Relaxed point defects in Sr3HfMgN4 (Pnna)

Each is one defect in a periodic cell, named by the atoms that it adds and removes. Nearby atoms may have rearranged, and its site needn't be the most stable one. Unless it was free, the lattice is the bulk crystal's, which may come from another functional.

One N vacancy (Hf8Mg8N31Sr24, net moment 1 μB), relaxed in r2SCAN+rVV10:
71
Lattice="-6.1711 0 -9.7882 0 0 19.5764 12.3422 10.5013 9.7882" pbc="T T T"
N -3.846 1.374 -6.163
Sr -4.652 0.12 -3.941
Mg -2.182 2.743 -2.345
N -3.077 1.018 -1.56
N -0.708 3.854 -1.206
Sr 1.538 5.398 -0.989
Sr 5.297 8.492 0.548
Sr -2.422 1.567 0.844
N 2.237 3.653 1.088
Hf 1.624 5.186 2.287
Mg 0.84 2.587 2.621
N 3.192 6.195 3.182
N 0.179 4.384 3.491
N -3.853 1.404 3.747
N 6.984 8.92 3.753
Sr 5.497 6.785 4.011
Sr 3.867 3.408 4.274
Sr 2.31 7.047 5.495
Sr 0.719 3.731 5.845
Sr -4.643 0.089 5.907
N -0.847 1.608 6.003
N 6.149 6.257 6.435
N 3.09 4.405 6.524
Hf -1.545 0.112 7.185
Mg 5.256 7.984 7.228
Mg -2.18 2.733 7.465
Hf 4.628 5.376 7.519
N 6.176 9.634 8.14
N -3.059 1.001 8.277
N -0.708 3.855 8.603
N 3.936 6.868 8.723
Sr 1.559 5.372 8.791
Sr 8.522 8.995 8.886
Sr 0.752 1.8 9.16
Sr 5.381 8.648 10.406
Sr -2.404 1.541 10.692
N 2.218 3.606 10.841
Sr 4.705 5.071 10.814
N 6.901 6.662 10.985
N 9.219 9.569 11.309
N -0.042 0.88 11.453
Hf 1.58 5.106 12.053
Mg 8.372 7.817 12.098
Mg 0.879 2.52 12.365
Hf 7.68 10.408 12.418
N 3.111 6.08 13.045
N 0.032 4.261 13.137
N 7.03 8.895 13.609
Sr 10.717 10.343 13.717
Sr 5.47 6.793 13.81
Sr 3.934 3.395 14.054
Sr 2.326 7.003 15.338
Sr 0.73 3.691 15.538
N -0.878 1.624 15.737
N 9.961 9.109 15.875
N 6.136 6.258 16.245
N 3.083 4.395 16.339
Hf -1.562 0.126 16.93
Mg 5.255 7.994 16.97
Hf 4.619 5.375 17.33
N 6.153 9.641 17.901
N 3.907 6.875 18.505
Sr 8.49 8.974 18.761
Sr 0.821 1.854 18.887
Sr 4.685 5.045 20.611
N 6.925 6.617 20.752
N 9.299 9.464 21.235
Mg 8.37 7.738 21.922
Hf 7.714 10.346 22.136
Sr 10.773 10.342 23.437
N 9.935 9.105 25.651
